Relaxed structures from a DFT study of OC(O)C(O)O adsorbed on Cu(111)

They can include metastable forms and reference structures, such as a clean host or a free molecule. Learned potentials proposed many of the starting structures, and made any amorphous part.

A slab (C2Cu64O4), relaxed in rev-vdW-DF2 with the first 32 atoms held:
70
Lattice="10.2041 0 0 -5.102 8.837 0 0 0 22.5" pbc="T T F"
Cu 1.276 0.736 6
Cu 3.826 0.736 6
Cu 6.378 0.736 6
Cu 8.929 0.736 6
Cu 0 2.946 6
Cu 2.551 2.946 6
Cu 5.102 2.946 6
Cu 7.653 2.946 6
Cu -1.276 5.155 6
Cu 1.275 5.155 6
Cu 3.826 5.155 6
Cu 6.378 5.155 6
Cu -2.551 7.364 6
Cu 0 7.364 6
Cu 2.551 7.364 6
Cu 5.102 7.364 6
Cu 0 0 8.083
Cu 2.551 0 8.083
Cu 5.102 0 8.083
Cu 7.653 0 8.083
Cu -1.276 2.209 8.083
Cu 1.275 2.209 8.083
Cu 3.826 2.209 8.083
Cu 6.378 2.209 8.083
Cu -2.551 4.418 8.083
Cu 0 4.418 8.083
Cu 2.551 4.418 8.083
Cu 5.102 4.418 8.083
Cu -3.827 6.628 8.083
Cu -1.276 6.628 8.083
Cu 1.276 6.628 8.083
Cu 3.826 6.628 8.083
Cu 2.518 1.482 10.128
Cu 5.083 1.484 10.146
Cu 7.63 1.483 10.145
Cu 1.242 3.688 10.137
Cu 3.804 3.699 10.135
Cu 6.359 3.7 10.14
Cu 5.081 5.912 10.136
Cu -3.86 8.119 10.127
Cu -1.293 8.117 10.148
Cu -0.032 1.506 10.167
Cu -1.284 3.703 10.173
Cu -2.556 5.898 10.165
Cu -0.027 5.925 10.172
Cu 2.52 5.915 10.168
Cu 1.259 8.101 10.194
Cu 3.781 8.106 10.171
Cu 1.294 5.134 12.124
Cu 1.249 0.744 12.198
Cu 3.774 0.799 12.184
Cu 6.356 0.79 12.205
Cu 8.9 0.755 12.2
Cu 2.552 2.941 12.165
Cu 5.084 2.967 12.207
Cu 7.611 2.956 12.188
Cu 3.842 5.147 12.178
Cu -1.35 5.196 12.245
Cu 6.347 5.173 12.204
Cu -2.619 7.399 12.184
Cu 5.092 7.382 12.194
Cu -0.095 7.481 12.222
Cu -0.027 2.891 12.284
Cu 2.573 7.403 12.314
O 0.049 4.522 13.711
O 2.185 6.61 14.176
O 0.063 7.412 14.244
C 0.946 6.529 14.462
C 0.419 5.136 14.874
O 0.34 4.664 15.973

A slab (C2Cu64O4), relaxed in rev-vdW-DF2 with the first 32 atoms held:
70
Lattice="10.2041 0 0 -5.102 8.837 0 0 0 22.5" pbc="T T F"
Cu 1.276 0.736 6
Cu 3.826 0.736 6
Cu 6.378 0.736 6
Cu 8.929 0.736 6
Cu 0 2.946 6
Cu 2.551 2.946 6
Cu 5.102 2.946 6
Cu 7.653 2.946 6
Cu -1.276 5.155 6
Cu 1.275 5.155 6
Cu 3.826 5.155 6
Cu 6.378 5.155 6
Cu -2.551 7.364 6
Cu 0 7.364 6
Cu 2.551 7.364 6
Cu 5.102 7.364 6
Cu 0 0 8.083
Cu 2.551 0 8.083
Cu 5.102 0 8.083
Cu 7.653 0 8.083
Cu -1.276 2.209 8.083
Cu 1.275 2.209 8.083
Cu 3.826 2.209 8.083
Cu 6.378 2.209 8.083
Cu -2.551 4.418 8.083
Cu 0 4.418 8.083
Cu 2.551 4.418 8.083
Cu 5.102 4.418 8.083
Cu -3.827 6.628 8.083
Cu -1.276 6.628 8.083
Cu 1.276 6.628 8.083
Cu 3.826 6.628 8.083
Cu -0.025 1.48 10.144
Cu 2.525 1.482 10.143
Cu 7.617 1.478 10.128
Cu -1.302 3.692 10.132
Cu 1.255 3.699 10.141
Cu -2.566 5.917 10.137
Cu -0.014 5.916 10.131
Cu 1.239 8.123 10.13
Cu 5.066 1.514 10.178
Cu 3.809 3.697 10.171
Cu 6.338 3.693 10.152
Cu 2.553 5.896 10.166
Cu 5.08 5.915 10.187
Cu -3.852 8.098 10.186
Cu -1.325 8.108 10.175
Cu 3.807 8.112 10.152
Cu 6.444 5.115 12.12
Cu 3.785 0.746 12.205
Cu 1.244 0.774 12.201
Cu 6.337 0.751 12.206
Cu 8.87 0.793 12.188
Cu 2.487 2.935 12.181
Cu 7.649 2.931 12.173
Cu -0.023 2.954 12.206
Cu -1.232 5.139 12.157
Cu 1.243 5.17 12.196
Cu 3.759 5.181 12.242
Cu -0.031 7.382 12.198
Cu 2.471 7.398 12.181
Cu 4.999 7.484 12.237
Cu 5.078 2.93 12.315
Cu -2.566 7.388 12.304
O 4.528 4.24 13.893
O -3.212 6.103 13.934
O 5.025 7.171 14.272
C 5.779 6.173 14.386
C 5.19 4.84 14.898
O 5.328 4.409 16.014

A slab (C2Cu64O4), relaxed in rev-vdW-DF2 with the first 32 atoms held:
70
Lattice="10.2041 0 0 -5.102 8.837 0 0 0 22.5" pbc="T T F"
Cu 1.276 0.736 6
Cu 3.826 0.736 6
Cu 6.378 0.736 6
Cu 8.929 0.736 6
Cu 0 2.946 6
Cu 2.551 2.946 6
Cu 5.102 2.946 6
Cu 7.653 2.946 6
Cu -1.276 5.155 6
Cu 1.275 5.155 6
Cu 3.826 5.155 6
Cu 6.378 5.155 6
Cu -2.551 7.364 6
Cu 0 7.364 6
Cu 2.551 7.364 6
Cu 5.102 7.364 6
Cu 0 0 8.083
Cu 2.551 0 8.083
Cu 5.102 0 8.083
Cu 7.653 0 8.083
Cu -1.276 2.209 8.083
Cu 1.275 2.209 8.083
Cu 3.826 2.209 8.083
Cu 6.378 2.209 8.083
Cu -2.551 4.418 8.083
Cu 0 4.418 8.083
Cu 2.551 4.418 8.083
Cu 5.102 4.418 8.083
Cu -3.827 6.628 8.083
Cu -1.276 6.628 8.083
Cu 1.276 6.628 8.083
Cu 3.826 6.628 8.083
Cu -0.02 1.48 10.139
Cu 2.525 1.484 10.144
Cu 1.259 3.698 10.136
Cu 6.359 3.663 10.134
Cu -2.546 5.926 10.132
Cu 2.518 5.908 10.142
Cu 5.047 5.927 10.11
Cu 1.242 8.125 10.125
Cu 5.075 1.508 10.175
Cu 7.631 1.498 10.163
Cu -1.305 3.702 10.166
Cu 3.826 3.694 10.179
Cu -0.038 5.902 10.169
Cu -3.854 8.09 10.209
Cu -1.316 8.119 10.169
Cu 3.811 8.11 10.163
Cu 6.319 5.204 11.978
Cu 6.348 0.74 12.197
Cu 8.91 0.748 12.194
Cu 1.255 0.767 12.204
Cu 3.806 0.778 12.2
Cu 0.018 2.942 12.178
Cu 7.671 2.897 12.244
Cu 2.519 2.959 12.202
Cu 1.242 5.165 12.206
Cu 3.744 5.18 12.194
Cu -0.006 7.391 12.194
Cu 2.481 7.391 12.187
Cu 5.071 2.957 12.329
Cu -1.275 5.166 12.258
Cu -2.519 7.423 12.293
Cu 5.008 7.404 12.291
O 7.724 4.132 13.934
O 5.493 3.849 14.211
C 6.534 4.56 14.205
O 5.188 6.579 14.182
O -2.761 6.821 14.242
C 6.378 6.137 14.281

A slab (C2Cu64O4), relaxed in rev-vdW-DF2 with the first 32 atoms held:
70
Lattice="10.2041 0 0 -5.102 8.837 0 0 0 22.5" pbc="T T F"
Cu 1.276 0.736 6
Cu 3.826 0.736 6
Cu 6.378 0.736 6
Cu 8.929 0.736 6
Cu 0 2.946 6
Cu 2.551 2.946 6
Cu 5.102 2.946 6
Cu 7.653 2.946 6
Cu -1.276 5.155 6
Cu 1.275 5.155 6
Cu 3.826 5.155 6
Cu 6.378 5.155 6
Cu -2.551 7.364 6
Cu 0 7.364 6
Cu 2.551 7.364 6
Cu 5.102 7.364 6
Cu 0 0 8.083
Cu 2.551 0 8.083
Cu 5.102 0 8.083
Cu 7.653 0 8.083
Cu -1.276 2.209 8.083
Cu 1.275 2.209 8.083
Cu 3.826 2.209 8.083
Cu 6.378 2.209 8.083
Cu -2.551 4.418 8.083
Cu 0 4.418 8.083
Cu 2.551 4.418 8.083
Cu 5.102 4.418 8.083
Cu -3.827 6.628 8.083
Cu -1.276 6.628 8.083
Cu 1.276 6.628 8.083
Cu 3.826 6.628 8.083
Cu 2.528 1.48 10.14
Cu 5.079 1.48 10.144
Cu 7.638 1.478 10.129
Cu 3.8 3.697 10.14
Cu 6.358 3.693 10.134
Cu -2.586 5.917 10.135
Cu 5.069 5.913 10.131
Cu 3.812 8.12 10.129
Cu -0.018 1.512 10.179
Cu -1.287 3.689 10.151
Cu 1.244 3.697 10.168
Cu -0.027 5.914 10.187
Cu 2.501 5.897 10.168
Cu -3.829 8.106 10.175
Cu -1.298 8.096 10.181
Cu 1.246 8.113 10.152
Cu -1.407 5.113 12.116
Cu 1.257 0.745 12.207
Cu 8.91 0.75 12.203
Cu 3.801 0.772 12.196
Cu 6.377 0.791 12.188
Cu 2.559 2.934 12.178
Cu 7.599 2.928 12.177
Cu 5.069 2.954 12.205
Cu 6.277 5.139 12.159
Cu 1.292 5.18 12.239
Cu 3.803 5.169 12.194
Cu 2.573 7.4 12.182
Cu 5.072 7.38 12.2
Cu 0.047 7.481 12.235
Cu -0.038 2.93 12.313
Cu -2.588 7.385 12.298
O 0.535 4.231 13.879
O -1.942 6.098 13.938
O 0.034 7.153 14.263
C -0.726 6.159 14.382
C -0.144 4.82 14.883
O -0.298 4.369 15.989

A slab (C2Cu64O4), relaxed in rev-vdW-DF2 with the first 32 atoms held:
70
Lattice="10.2041 0 0 -5.102 8.837 0 0 0 22.5" pbc="T T F"
Cu 1.276 0.736 6
Cu 3.826 0.736 6
Cu 6.378 0.736 6
Cu 8.929 0.736 6
Cu 0 2.946 6
Cu 2.551 2.946 6
Cu 5.102 2.946 6
Cu 7.653 2.946 6
Cu -1.276 5.155 6
Cu 1.275 5.155 6
Cu 3.826 5.155 6
Cu 6.378 5.155 6
Cu -2.551 7.364 6
Cu 0 7.364 6
Cu 2.551 7.364 6
Cu 5.102 7.364 6
Cu 0 0 8.083
Cu 2.551 0 8.083
Cu 5.102 0 8.083
Cu 7.653 0 8.083
Cu -1.276 2.209 8.083
Cu 1.275 2.209 8.083
Cu 3.826 2.209 8.083
Cu 6.378 2.209 8.083
Cu -2.551 4.418 8.083
Cu 0 4.418 8.083
Cu 2.551 4.418 8.083
Cu 5.102 4.418 8.083
Cu -3.827 6.628 8.083
Cu -1.276 6.628 8.083
Cu 1.276 6.628 8.083
Cu 3.826 6.628 8.083
Cu 2.516 1.481 10.129
Cu 5.081 1.478 10.143
Cu 7.628 1.487 10.145
Cu 1.242 3.691 10.149
Cu 3.802 3.695 10.135
Cu 6.363 3.697 10.143
Cu -2.568 5.903 10.146
Cu 2.528 5.916 10.146
Cu 5.078 5.917 10.129
Cu -3.865 8.123 10.122
Cu -1.294 8.109 10.148
Cu -0.034 1.512 10.17
Cu -1.284 3.702 10.193
Cu -0.03 5.909 10.208
Cu 1.252 8.097 10.193
Cu 3.775 8.111 10.17
Cu 1.342 5.116 12.132
Cu 1.245 0.741 12.19
Cu 3.78 0.786 12.186
Cu 6.357 0.774 12.203
Cu 8.896 0.753 12.201
Cu 2.576 2.925 12.168
Cu 7.61 2.943 12.204
Cu 5.092 2.951 12.207
Cu 3.857 5.141 12.165
Cu -1.426 5.195 12.228
Cu 6.311 5.17 12.185
Cu -2.636 7.412 12.173
Cu 5.08 7.386 12.19
Cu -0.11 7.476 12.235
Cu -0.011 2.907 12.305
Cu 2.573 7.394 12.302
O 2.04 6.228 14.003
O 0.667 3.877 14.054
C -0.019 4.94 14.284
O -1.276 5.017 14.289
C 0.781 6.312 14.275
O 0.11 7.373 14.303
